Relaxed point defects in Mn2FeGe5 (P-4n2)

Each is one defect in a periodic cell, named by the atoms that it adds and removes. Nearby atoms may have rearranged, and its site needn't be the most stable one. Unless it was free, the lattice is the bulk crystal's, which may come from another functional.

In in place of one Mn atom (Fe16Ge80InMn31, net moment 2 μB), relaxed in r2SCAN:
128
Lattice="11.5069 0 0 11.5069 11.5069 0 23.0138 0 13.9873" pbc="T T T"
Mn 5.755 0.001 0
Mn 5.755 5.755 -0.001
Mn 11.509 5.754 0
Ge 7.098 1.97 0.696
Ge 12.865 1.966 0.67
Ge 10.15 3.814 0.694
Ge 15.963 3.808 0.707
Ge 12.868 7.695 0.693
Ge 18.562 7.701 0.707
Ge 15.92 9.539 0.696
Ge 21.66 9.544 0.669
Fe 2.91 0.006 1.184
Fe 8.631 5.759 1.219
Fe 14.387 5.75 1.218
Fe 20.108 11.503 1.183
Ge 10.506 1.24 1.941
Ge 24.019 10.268 1.939
Ge 4.832 1.156 2.087
Ge 12.439 4.607 2.097
Ge 18.198 4.643 2.115
Ge 10.579 6.902 2.097
Ge 16.327 6.865 2.115
Ge 18.186 10.353 2.087
Mn 14.396 2.921 2.331
Mn 20.13 8.589 2.331
Mn 8.618 2.902 2.404
Mn 14.4 8.606 2.404
Ge 13.522 1.001 3.369
Ge 21.002 10.509 3.368
Ge 7.584 1.011 3.474
Mn 11.499 2.84 3.491
Mn 17.247 2.895 3.496
Ge 15.385 4.735 3.515
Ge 21.152 4.786 3.492
Ge 13.372 6.723 3.493
Ge 19.14 6.774 3.516
Mn 17.278 8.615 3.496
Mn 23.025 8.67 3.491
Ge 26.94 10.499 3.473
Mn 17.262 0.001 4.624
Mn 17.262 5.755 4.605
Mn 23.015 5.755 4.649
In 11.51 -0.001 4.663
Ge 21.084 2.098 4.844
Ge 24.949 9.409 4.843
Ge 15.528 1.926 4.906
Ge 13.243 3.784 4.921
Ge 18.982 3.851 4.893
Ge 21.282 7.726 4.921
Ge 27.05 7.657 4.893
Ge 18.997 9.583 4.907
Fe 20.06 0.04 5.79
Fe 25.895 5.735 5.79
Fe 20.136 5.774 5.789
Fe 25.969 11.469 5.79
Ge 18.163 1.577 6.273
Ge 16.351 4.219 6.285
Ge 22.094 4.212 6.33
Ge 18.174 7.291 6.285
Ge 23.937 7.297 6.33
Ge 27.868 9.932 6.273
Ge 12.491 1.586 6.515
Ge 22.032 9.925 6.518
Mn 20.114 2.896 7.002
Mn 25.945 2.896 7.019
Mn 25.918 8.613 7.002
Mn 31.594 8.613 7.02
Ge 15.755 0.912 7.709
Ge 21.44 0.963 7.708
Ge 18.808 4.841 7.726
Ge 24.588 4.834 7.734
Ge 21.443 6.675 7.734
Ge 27.224 6.668 7.726
Ge 24.59 10.545 7.707
Ge 30.277 10.598 7.71
Fe 17.264 2.888 8.213
Fe 28.768 8.622 8.213
Fe 23.023 2.931 8.3
Fe 23.008 8.578 8.302
Ge 19.186 1.742 9.104
Ge 24.983 1.767 9.128
Ge 21.058 4.024 9.117
Ge 26.845 4.016 9.118
Ge 24.973 7.485 9.117
Ge 30.693 7.493 9.118
Ge 32.555 9.741 9.129
Ge 26.845 9.767 9.104
Mn 23.015 0.001 9.331
Mn 17.262 0.001 9.422
Mn 23.016 5.754 9.386
Mn 28.769 5.755 9.39
Mn 20.148 0.01 10.509
Ge 22.004 1.883 10.469
Ge 27.752 1.878 10.49
Ge 24.027 3.89 10.496
Ge 29.781 3.888 10.494
Mn 25.901 5.75 10.513
Mn 31.637 5.759 10.513
Ge 27.757 7.621 10.494
Ge 33.511 7.618 10.497
Ge 29.787 9.631 10.49
Ge 35.535 9.626 10.469
Mn 37.39 11.499 10.509
Mn 25.892 2.881 11.62
Mn 31.644 2.881 11.617
Mn 31.646 8.628 11.62
Mn 37.401 8.628 11.617
Ge 29.875 0.942 11.862
Ge 24.131 0.963 11.862
Ge 27.652 4.812 11.883
Ge 33.403 4.819 11.872
Ge 29.886 6.697 11.883
Ge 35.642 6.69 11.872
Ge 33.408 10.546 11.862
Ge 39.17 10.567 11.862
Fe 28.777 2.882 12.777
Fe 34.51 2.878 12.771
Fe 34.536 8.63 12.771
Fe 40.268 8.627 12.777
Ge 26.832 1.319 13.246
Ge 32.552 1.268 13.201
Ge 36.493 10.242 13.201
Ge 42.213 10.19 13.246
Ge 36.479 4.44 13.274
Ge 30.726 4.452 13.26
Ge 32.567 7.07 13.275
Ge 38.32 7.057 13.259
Mn 23.016 0.001 13.971

In in place of one Fe atom (Fe15Ge80InMn32, net moment 2.9 μB), relaxed in r2SCAN:
128
Lattice="11.5069 0 0 11.5069 11.5069 0 23.0138 0 13.9873" pbc="T T T"
Ge 6.938 1.944 0.787
Ge 12.694 1.934 0.798
Ge 10.32 3.819 0.798
Ge 16.076 3.809 0.787
Ge 12.712 7.704 0.772
Ge 18.46 7.697 0.77
Ge 16.061 9.563 0.77
Ge 21.809 9.557 0.772
Fe 2.88 -0.001 1.135
Fe 8.627 5.754 1.135
Fe 14.386 5.759 1.14
Fe 20.135 11.502 1.14
Ge 10.533 6.802 2.135
Ge 16.286 6.794 2.149
Ge 18.234 10.466 2.149
Ge 23.988 10.458 2.135
Ge 4.782 1.027 2.15
Ge 10.529 1.021 2.173
Mn 8.632 2.865 2.246
Mn 14.382 2.888 2.246
Ge 12.485 4.733 2.173
Ge 18.232 4.727 2.15
Mn 14.391 8.637 2.248
Mn 20.13 8.624 2.248
Mn 17.26 2.877 3.333
Mn 11.507 2.877 3.381
Mn 17.26 8.63 3.358
Mn 23.014 8.63 3.362
Ge 7.666 1.084 3.539
Ge 13.45 1.068 3.499
Ge 15.348 4.67 3.539
Ge 21.071 4.686 3.499
Ge 19.162 6.843 3.526
Ge 13.443 6.859 3.528
Ge 21.078 10.402 3.528
Ge 26.865 10.418 3.526
Mn 23.01 5.798 4.444
Mn 23.018 11.463 4.444
Mn 17.256 5.76 4.519
Mn 28.771 11.501 4.519
Ge 15.648 1.947 4.919
Ge 21.376 1.898 4.945
Ge 18.873 3.807 4.919
Ge 13.145 3.856 4.945
Ge 21.352 7.708 4.909
Ge 27.132 7.712 4.917
Ge 18.896 9.548 4.917
Ge 24.676 9.553 4.909
Fe 20.068 5.786 5.691
Fe 25.93 5.785 5.715
Fe 25.959 11.474 5.691
Fe 31.604 11.475 5.715
Ge 12.535 1.351 6.114
Ge 21.986 4.402 6.114
Ge 18.163 1.422 6.329
Ge 16.358 4.332 6.329
Ge 18.157 7.21 6.327
Ge 23.926 7.191 6.299
Ge 22.101 10.069 6.299
Ge 27.87 10.05 6.327
Mn 14.406 2.887 6.935
Mn 20.115 2.867 6.935
Mn 20.138 8.61 6.93
Mn 25.89 8.65 6.93
Ge 15.626 0.932 7.744
Ge 18.895 4.821 7.744
Ge 21.36 6.656 7.747
Ge 24.668 10.604 7.747
Ge 21.137 0.752 7.823
Ge 24.891 5.001 7.823
Ge 27.119 6.711 7.76
Ge 30.415 10.549 7.76
In 23.014 2.877 8.025
Fe 17.26 2.877 8.119
Fe 23.014 8.63 8.108
Fe 28.767 8.63 8.147
Ge 30.676 7.568 9.129
Ge 26.859 9.693 9.129
Ge 19.116 1.839 9.179
Ge 26.911 3.914 9.179
Ge 24.914 7.645 9.163
Ge 32.62 9.616 9.163
Mn 22.998 0.022 9.269
Ge 25.068 1.854 9.278
Ge 20.959 3.899 9.278
Mn 23.03 5.731 9.269
Mn 28.77 5.771 9.272
Mn 28.764 11.49 9.272
Mn 25.902 5.774 10.332
Mn 31.633 11.487 10.332
Mn 31.632 5.788 10.425
Mn 37.41 11.472 10.425
Ge 33.567 7.524 10.547
Ge 27.797 7.567 10.529
Ge 29.738 9.693 10.529
Ge 35.475 9.736 10.547
Ge 27.819 1.761 10.563
Ge 29.715 3.993 10.563
Ge 21.996 1.714 10.688
Ge 24.032 4.04 10.688
Mn 31.648 8.626 11.519
Mn 37.393 8.635 11.519
Mn 25.926 2.872 11.554
Mn 31.609 2.882 11.554
Ge 30.023 0.916 11.949
Ge 27.512 4.838 11.949
Ge 29.971 6.686 11.934
Ge 35.78 6.686 11.94
Ge 33.261 10.574 11.94
Ge 39.07 10.574 11.934
Ge 24.267 0.931 11.97
Ge 33.268 4.823 11.97
Fe 28.767 2.877 12.719
Fe 34.521 2.877 12.75
Fe 34.521 8.63 12.715
Fe 40.274 8.63 12.721
Ge 32.558 7.194 13.324
Ge 38.305 7.222 13.346
Ge 42.243 10.038 13.346
Ge 36.483 10.067 13.324
Ge 26.823 1.447 13.36
Ge 32.545 1.507 13.412
Ge 36.497 4.246 13.412
Ge 30.712 4.306 13.36
Mn 22.999 0.001 13.934
Mn 28.754 5.762 13.932
Mn 34.535 5.752 13.934
Mn 40.288 11.498 13.932

In in place of one Ge atom (Fe16Ge79InMn32, net moment 0.9 μB), relaxed in r2SCAN:
128
Lattice="11.5069 0 0 11.5069 11.5069 0 23.0138 0 13.9873" pbc="T T T"
Ge 18.499 7.697 0.746
Ge 16.001 9.556 0.736
Ge 6.999 1.944 0.753
Ge 12.745 1.939 0.764
Ge 10.264 3.8 0.763
Ge 16.01 3.8 0.759
Ge 12.745 7.702 0.755
Ge 21.773 9.548 0.753
Fe 8.626 5.747 1.171
Fe 14.384 5.75 1.173
Fe 14.383 11.499 1.163
Fe 20.129 11.499 1.159
Ge 10.553 1.038 2.142
Ge 4.792 1.062 2.135
Ge 12.47 4.674 2.136
Ge 18.218 4.674 2.136
Ge 10.544 6.805 2.128
Ge 16.302 6.819 2.132
Ge 18.211 10.425 2.123
Ge 23.963 10.44 2.144
Mn 8.632 2.867 2.313
Mn 14.381 2.865 2.318
Mn 14.388 8.618 2.299
Mn 20.128 8.609 2.29
Mn 11.514 2.866 3.411
Mn 17.261 2.866 3.415
Mn 17.266 8.62 3.415
Mn 23.015 8.599 3.393
Ge 7.645 1.041 3.513
Ge 13.417 1.03 3.545
Ge 15.372 4.694 3.527
Ge 21.125 4.684 3.533
Ge 13.398 6.799 3.517
Ge 19.163 6.793 3.518
Ge 21.079 10.423 3.493
Ge 26.876 10.44 3.516
Mn 22.989 11.414 4.426
Mn 23.016 5.741 4.573
Mn 17.268 5.753 4.558
Mn 28.777 11.498 4.559
Ge 15.58 1.944 4.935
Ge 21.324 1.921 4.898
Ge 13.214 3.82 4.918
Ge 18.951 3.804 4.906
Ge 21.332 7.691 4.906
Ge 27.08 7.69 4.895
Ge 18.946 9.556 4.907
Ge 24.691 9.555 4.898
Fe 20.14 5.751 5.747
Fe 25.971 11.441 5.714
Fe 31.631 11.502 5.745
Fe 25.896 5.763 5.752
Ge 18.175 1.487 6.31
Ge 16.371 4.308 6.328
Ge 22.102 4.269 6.349
Ge 18.186 7.239 6.307
Ge 23.934 7.239 6.309
Ge 22.103 10.043 6.286
Ge 27.871 9.987 6.295
In 12.341 1.449 6.35
Mn 25.898 8.616 6.949
Mn 14.469 2.948 6.984
Mn 20.129 2.886 6.963
Mn 20.143 8.636 6.953
Ge 15.638 0.933 7.727
Ge 18.88 4.835 7.743
Ge 21.396 6.693 7.743
Ge 30.387 10.581 7.742
Ge 21.329 0.936 7.8
Ge 24.631 4.833 7.755
Ge 27.148 6.686 7.756
Ge 24.681 10.558 7.754
Fe 17.271 2.889 8.17
Fe 23.017 8.645 8.153
Fe 28.774 8.629 8.162
Fe 22.985 2.963 8.299
Ge 24.948 1.843 9.12
Ge 26.863 3.975 9.137
Ge 24.928 7.558 9.127
Ge 30.691 7.565 9.127
Ge 26.862 9.707 9.128
Ge 32.607 9.711 9.118
Ge 19.164 1.825 9.152
Ge 21.054 3.978 9.156
Mn 17.261 0.01 9.309
Mn 23.024 0.013 9.297
Mn 23.013 5.779 9.321
Mn 28.776 5.767 9.315
Mn 20.145 0.012 10.4
Mn 25.886 0.012 10.4
Mn 25.894 5.768 10.428
Mn 31.638 5.775 10.436
Ge 27.783 1.835 10.517
Ge 22.044 1.857 10.517
Ge 23.991 3.934 10.516
Ge 29.744 3.946 10.534
Ge 27.787 7.586 10.521
Ge 33.539 7.596 10.521
Ge 29.751 9.689 10.513
Ge 35.502 9.69 10.514
Mn 25.892 2.887 11.568
Mn 31.637 2.882 11.566
Mn 31.641 8.636 11.555
Mn 37.397 8.637 11.553
Ge 24.198 0.939 11.901
Ge 29.955 0.932 11.903
Ge 27.574 4.825 11.917
Ge 33.335 4.828 11.907
Ge 29.945 6.689 11.908
Ge 35.702 6.688 11.907
Ge 33.329 10.581 11.899
Ge 39.083 10.583 11.895
Fe 28.765 2.877 12.744
Fe 34.516 8.634 12.737
Fe 40.269 8.634 12.735
Fe 34.519 2.88 12.751
Ge 26.803 1.397 13.313
Ge 32.557 1.398 13.313
Ge 30.727 4.359 13.314
Ge 36.477 4.358 13.319
Ge 32.555 7.146 13.305
Ge 38.308 7.146 13.307
Ge 36.477 10.111 13.305
Ge 42.233 10.105 13.311
Mn 34.517 11.502 13.941
Mn 40.272 11.504 13.945
Mn 28.764 5.75 13.955
Mn 34.517 5.75 13.952

P in place of one Mn atom (Fe16Ge80Mn31P, net moment 2 μB), relaxed in r2SCAN:
128
Lattice="11.5069 0 0 11.5069 11.5069 0 23.0138 0 13.9873" pbc="T T T"
Mn 11.493 0.015 0.026
Mn 5.754 0.001 0.065
Mn 17.258 5.747 0.069
Mn 11.496 5.757 0.053
Ge 13.014 1.978 0.533
Ge 15.771 3.779 0.631
Ge 12.963 7.712 0.626
Ge 18.726 7.721 0.648
Ge 15.808 9.546 0.642
Ge 7.201 1.97 0.655
Ge 10.05 3.783 0.653
Ge 21.576 9.55 0.66
Fe 8.619 0.007 1.254
Fe 14.381 5.747 1.274
Fe 8.624 5.752 1.275
Fe 14.36 11.495 1.266
Ge 12.416 4.504 2.019
Ge 16.332 7.016 2.033
Ge 23.93 10.223 2.006
Ge 4.796 1.238 2.071
Ge 10.535 1.251 2.067
Ge 18.177 4.497 2.067
Ge 10.583 6.985 2.064
Ge 18.204 10.265 2.065
Mn 14.345 2.839 2.497
Mn 8.614 2.894 2.485
Mn 14.392 8.617 2.462
Mn 20.147 8.649 2.476
Ge 12.927 0.96 3.267
Ge 15.513 4.769 3.4
Ge 13.315 6.684 3.439
Ge 19.044 6.728 3.439
Ge 27.003 10.55 3.443
Ge 7.537 0.952 3.453
Ge 21.197 4.827 3.453
Ge 21.337 10.593 3.51
Mn 11.443 2.957 3.635
Mn 17.275 8.617 3.634
Mn 23.032 8.635 3.612
Mn 17.223 2.857 3.678
Mn 22.999 5.788 4.716
Ge 15.308 1.792 4.815
Ge 13.383 3.893 4.758
Ge 19.105 3.857 4.827
Mn 17.275 5.724 4.751
Ge 21.173 7.686 4.826
Ge 25.069 9.358 4.799
Ge 19.143 9.616 4.793
Mn 28.791 11.479 4.753
Ge 21.105 1.966 4.851
Ge 27.007 7.551 4.854
P 23.947 11.47 5.379
Fe 20.117 0.02 5.839
Fe 20.097 5.793 5.846
Fe 25.891 5.728 5.883
Fe 26.085 11.311 5.947
Ge 23.659 2.103 6.138
Ge 22.135 9.992 6.073
Ge 18.157 1.702 6.195
Ge 16.305 3.998 6.166
Ge 18.211 7.442 6.21
Ge 27.914 9.731 6.201
Ge 21.99 4.244 6.309
Ge 23.945 7.402 6.264
Mn 31.666 8.649 7.043
Mn 20.091 2.911 7.067
Mn 25.862 2.878 7.051
Mn 25.937 8.566 7.06
Ge 15.865 0.897 7.64
Ge 18.61 4.847 7.604
Ge 27.364 6.636 7.649
Ge 30.17 10.612 7.613
Ge 21.526 0.931 7.67
Ge 24.466 4.859 7.691
Ge 21.571 6.715 7.668
Ge 24.581 10.548 7.772
Fe 17.236 2.873 8.275
Fe 22.977 2.928 8.301
Fe 23.033 8.647 8.268
Fe 28.788 8.612 8.268
Ge 24.938 1.604 8.99
Ge 30.711 7.377 9.048
Ge 32.589 9.881 9.036
Ge 19.186 1.645 9.057
Ge 21.015 4.117 9.088
Ge 26.815 4.128 9.05
Ge 24.974 7.399 9.077
Ge 26.865 9.849 9.069
Mn 23.013 0.001 9.443
Mn 17.265 0.001 9.484
Mn 28.759 5.75 9.473
Mn 23.001 5.761 9.473
Ge 21.923 1.92 10.442
Ge 27.648 1.908 10.43
Ge 24.088 3.826 10.449
Ge 29.838 3.84 10.446
Ge 33.428 7.68 10.44
Ge 29.876 9.595 10.416
Ge 27.685 7.656 10.457
Ge 35.576 9.581 10.476
Mn 20.137 0.006 10.606
Mn 25.88 5.742 10.645
Mn 31.634 5.766 10.636
Mn 37.387 11.5 10.614
Mn 31.63 2.881 11.715
Mn 31.638 8.634 11.724
Mn 37.399 8.626 11.73
Ge 24.031 0.973 11.804
Ge 29.795 0.98 11.823
Mn 25.875 2.869 11.76
Ge 27.731 4.769 11.834
Ge 33.476 4.79 11.834
Ge 29.799 6.732 11.84
Ge 35.535 6.73 11.822
Ge 33.46 10.537 11.842
Ge 39.249 10.519 11.814
Fe 34.507 2.886 12.826
Fe 34.514 8.633 12.83
Fe 28.76 2.874 12.862
Fe 40.272 8.627 12.856
Ge 26.837 1.171 13.188
Ge 32.563 1.217 13.203
Ge 30.705 4.553 13.207
Ge 36.46 4.592 13.188
Ge 38.333 6.946 13.205
Ge 32.572 6.961 13.211
Ge 36.456 10.315 13.195
Ge 42.21 10.305 13.205

P in place of one Fe atom (Fe15Ge80Mn32P, net moment 3 μB), relaxed in r2SCAN:
128
Lattice="11.5069 0 0 11.5069 11.5069 0 23.0138 0 13.9873" pbc="T T T"
Ge 6.915 1.919 0.795
Ge 12.674 1.921 0.815
Ge 10.342 3.804 0.8
Ge 16.086 3.813 0.798
Ge 12.668 7.693 0.793
Ge 18.429 7.688 0.774
Ge 16.11 9.559 0.803
Ge 21.856 9.557 0.8
Fe 8.623 5.747 1.11
Fe 14.381 5.757 1.113
Fe 14.385 11.498 1.118
Fe 20.134 11.492 1.112
Ge 4.751 1.016 2.182
Ge 10.497 1.019 2.185
Mn 8.609 2.877 2.213
Mn 14.368 2.88 2.241
Ge 18.236 4.741 2.165
Ge 12.485 4.754 2.179
Ge 10.515 6.777 2.153
Ge 16.268 6.775 2.153
Mn 14.382 8.642 2.208
Mn 20.13 8.625 2.203
Ge 18.249 10.509 2.176
Ge 23.999 10.517 2.182
Mn 17.232 2.892 3.331
Mn 17.257 8.638 3.305
Mn 23.005 8.643 3.314
Mn 11.477 2.898 3.36
Ge 15.329 4.668 3.539
Ge 21.048 4.675 3.501
Ge 13.433 6.893 3.546
Ge 19.164 6.876 3.538
Ge 21.055 10.388 3.546
Ge 26.832 10.409 3.547
Ge 7.666 1.138 3.594
Ge 13.395 1.154 3.621
Mn 22.993 5.797 4.423
Mn 17.245 0.007 4.506
Mn 17.253 5.763 4.5
Mn 22.994 11.469 4.481
Ge 18.848 3.794 4.944
Ge 13.118 3.856 4.932
Ge 21.385 7.707 4.918
Ge 27.162 7.753 4.912
Ge 24.617 9.554 4.947
Ge 15.632 1.945 4.957
Ge 21.453 1.899 5.037
Ge 18.824 9.557 4.956
Fe 20.099 5.772 5.668
Fe 25.952 5.805 5.675
Fe 25.895 11.496 5.71
Fe 31.612 11.478 5.694
Ge 22.006 4.328 6.129
Ge 16.354 4.319 6.328
Ge 23.918 7.126 6.343
Ge 18.184 7.159 6.345
Ge 22.079 10.063 6.331
Ge 18.131 1.342 6.4
Ge 27.865 10.184 6.419
Ge 12.36 1.199 6.477
Mn 20.077 2.845 6.919
Mn 25.784 2.896 6.939
Mn 20.128 8.609 6.911
Mn 25.906 8.644 6.9
Ge 27.233 6.783 7.697
Ge 21.311 0.927 7.765
P 23.468 3.515 7.776
Ge 18.989 4.817 7.822
Ge 21.302 6.646 7.763
Ge 24.746 10.537 7.83
Ge 30.528 10.584 7.802
Ge 15.465 0.958 7.858
Ge 25.095 5.15 7.859
Fe 17.234 2.862 8.103
Fe 23.017 8.608 8.105
Fe 28.809 8.667 8.117
Ge 21.221 3.752 9.077
Ge 19.128 1.836 9.156
Ge 26.919 3.858 9.223
Mn 23.054 5.696 9.164
Mn 28.776 5.749 9.242
Ge 30.679 7.607 9.165
Ge 24.946 7.676 9.164
Ge 26.914 9.642 9.185
Ge 32.646 9.62 9.164
Mn 28.762 11.493 9.193
Mn 34.513 11.485 9.217
Ge 24.703 1.899 9.251
Mn 25.884 0.003 10.307
Mn 31.672 5.701 10.265
Mn 25.899 5.765 10.315
Mn 31.629 11.475 10.334
Ge 29.744 3.965 10.537
Ge 33.585 7.476 10.524
Ge 22.034 1.737 10.554
Ge 27.802 1.72 10.571
Ge 27.82 7.509 10.561
Ge 29.723 9.733 10.555
Ge 35.46 9.742 10.578
Ge 23.997 4.042 10.695
Mn 31.627 2.841 11.543
Mn 25.905 2.871 11.544
Mn 31.652 8.604 11.489
Mn 37.397 8.626 11.498
Ge 27.511 4.825 11.945
Ge 30.054 6.652 11.918
Ge 24.277 0.905 11.977
Ge 30.03 0.899 11.954
Ge 33.213 4.793 11.97
Ge 35.801 6.677 11.952
Ge 33.237 10.569 11.956
Ge 38.981 10.569 11.961
Fe 28.76 2.86 12.706
Fe 34.519 2.862 12.748
Fe 34.519 8.617 12.694
Fe 40.275 8.617 12.689
Ge 26.81 1.486 13.398
Ge 32.563 1.464 13.374
Ge 30.712 4.226 13.403
Ge 36.486 4.232 13.409
Ge 32.557 7.239 13.354
Ge 38.31 7.247 13.367
Ge 36.484 9.992 13.383
Ge 42.24 9.992 13.365
Mn 28.768 5.749 13.9
Mn 34.518 5.751 13.905
Mn 34.523 11.494 13.926
Mn 40.269 11.494 13.91

P in place of one Ge atom (Fe16Ge79Mn32P, net moment 0.7 μB), relaxed in r2SCAN:
128
Lattice="11.5069 0 0 11.5069 11.5069 0 23.0138 0 13.9873" pbc="T T T"
Mn 5.751 -0.001 0.005
Mn 11.503 5.747 0.006
Mn 17.253 5.748 0.007
Ge 7.081 1.956 0.72
Ge 12.81 1.952 0.706
Ge 10.156 3.799 0.691
Ge 15.922 3.786 0.744
Ge 12.826 7.705 0.724
Ge 18.577 7.705 0.726
Ge 21.675 9.547 0.707
Ge 15.93 9.554 0.728
Fe 14.378 5.739 1.22
Fe 8.628 5.753 1.208
Fe 20.131 11.504 1.202
Fe 2.859 0.023 1.261
Ge 4.836 1.112 2.121
Ge 10.549 1.135 2.076
Ge 12.438 4.605 2.113
Ge 18.201 4.625 2.111
Ge 10.566 6.878 2.11
Ge 16.314 6.873 2.117
Ge 18.203 10.379 2.112
Ge 23.943 10.379 2.104
Mn 14.353 2.797 2.425
Mn 8.643 2.873 2.382
Mn 14.376 8.636 2.386
Mn 20.14 8.631 2.383
Ge 7.628 1.012 3.502
P 13.354 1.03 3.497
Mn 11.586 2.798 3.497
Mn 17.26 2.878 3.496
Ge 15.387 4.719 3.5
Ge 21.16 4.73 3.497
Ge 13.372 6.756 3.492
Ge 19.127 6.763 3.497
Mn 17.262 8.628 3.497
Mn 23.012 8.631 3.498
Ge 21.172 10.503 3.494
Ge 26.899 10.499 3.497
Mn 11.586 0.03 4.568
Mn 17.255 0.008 4.608
Mn 23.017 5.741 4.612
Mn 17.259 5.751 4.61
Ge 15.511 1.948 4.89
Ge 21.285 1.945 4.881
Ge 13.249 3.835 4.918
Ge 19.013 3.818 4.884
Ge 21.265 7.689 4.883
Ge 27.018 7.688 4.882
Ge 24.779 9.548 4.872
Ge 19.017 9.577 4.877
Fe 14.361 0.018 5.733
Fe 20.151 0.006 5.774
Fe 20.138 5.755 5.786
Fe 25.893 5.759 5.792
Ge 22.105 9.968 6.249
Ge 12.432 1.574 6.288
Ge 18.186 1.557 6.27
Ge 16.343 4.216 6.286
Ge 22.092 4.228 6.303
Ge 18.185 7.314 6.268
Ge 23.934 7.303 6.274
Ge 27.843 9.96 6.266
Mn 14.391 2.881 6.996
Mn 20.143 2.88 6.988
Mn 20.143 8.638 6.986
Mn 25.892 8.633 6.989
Ge 15.706 0.926 7.703
Ge 21.455 0.927 7.716
Ge 18.817 4.835 7.715
Ge 24.587 4.837 7.734
Ge 21.456 6.684 7.718
Ge 27.218 6.683 7.715
Ge 24.562 10.584 7.692
Ge 30.325 10.587 7.705
Fe 17.262 2.879 8.201
Fe 23.015 2.882 8.208
Fe 23.016 8.635 8.192
Fe 28.767 8.634 8.199
Ge 24.95 1.748 9.1
Ge 19.193 1.751 9.099
Ge 21.076 4.001 9.108
Ge 26.84 4.003 9.112
Ge 24.947 7.508 9.102
Ge 30.701 7.51 9.103
Ge 26.833 9.764 9.093
Ge 32.589 9.762 9.096
Mn 17.261 0.003 9.361
Mn 23.016 0.002 9.361
Mn 23.012 5.754 9.373
Mn 28.766 5.756 9.376
Mn 20.137 0.003 10.489
Mn 25.891 0 10.49
Ge 22.004 1.864 10.488
Ge 27.749 1.858 10.495
Ge 24.027 3.886 10.493
Ge 29.778 3.89 10.491
Mn 25.888 5.753 10.492
Mn 31.641 5.757 10.49
Ge 27.75 7.622 10.492
Ge 33.508 7.62 10.49
Ge 29.776 9.648 10.489
Ge 35.54 9.648 10.486
Mn 25.889 2.874 11.62
Mn 31.644 2.878 11.608
Mn 31.642 8.631 11.605
Mn 37.394 8.63 11.62
Ge 24.143 0.94 11.881
Ge 29.89 0.944 11.879
Ge 27.636 4.809 11.885
Ge 33.396 4.815 11.873
Ge 29.887 6.697 11.877
Ge 35.646 6.697 11.882
Ge 33.395 10.557 11.868
Ge 39.14 10.565 11.888
Fe 28.762 2.875 12.789
Fe 34.515 2.875 12.773
Fe 34.518 8.629 12.78
Fe 40.27 8.631 12.782
Ge 32.561 1.303 13.246
Ge 26.813 1.329 13.289
Ge 30.713 4.434 13.263
Ge 36.471 4.436 13.265
Ge 32.563 7.074 13.265
Ge 38.317 7.073 13.275
Ge 36.472 10.184 13.278
Ge 42.222 10.179 13.266
Mn 34.516 11.499 13.985
